Relaxed crystal structures

KCrAs (P4/nmm), relaxed in r2SCAN+rVV10:
{"group": "P4/nmm", "origin": 2, "cell": {"a": 4.501, "c": 7.203}, "sites": [["K", "2c", 0.25, 0.25, 0.3545], ["Cr", "2a", 0.75, 0.25, 0], ["As", "2c", 0.25, 0.25, 0.8338]]}

KVAs (P4/nmm), relaxed in r2SCAN+rVV10:
{"group": "P4/nmm", "origin": 2, "cell": {"a": 4.373, "c": 7.694}, "sites": [["K", "2c", 0.25, 0.25, 0.3566], ["V", "2a", 0.75, 0.25, 0], ["As", "2c", 0.25, 0.25, 0.8211]]}

KTiAs (P4/nmm), relaxed in r2SCAN+rVV10:
{"group": "P4/nmm", "origin": 2, "cell": {"a": 4.245, "c": 8.308}, "sites": [["K", "2c", 0.25, 0.25, 0.3614], ["Ti", "2a", 0.75, 0.25, 0], ["As", "2c", 0.25, 0.25, 0.8054]]}

KTiTe (P4/nmm), relaxed in r2SCAN+rVV10:
{"group": "P4/nmm", "origin": 2, "cell": {"a": 4.177, "c": 11.643}, "sites": [["K", "2c", 0.25, 0.25, 0.3071], ["Ti", "2a", 0.75, 0.25, 0], ["Te", "2c", 0.25, 0.25, 0.838]]}

KCoAs (P4/nmm), relaxed in r2SCAN+rVV10:
{"group": "P4/nmm", "origin": 2, "cell": {"a": 3.773, "c": 10.636}, "sites": [["K", "2c", 0.25, 0.25, 0.2988], ["Co", "2a", 0.75, 0.25, 0], ["As", "2c", 0.25, 0.25, 0.8769]]}
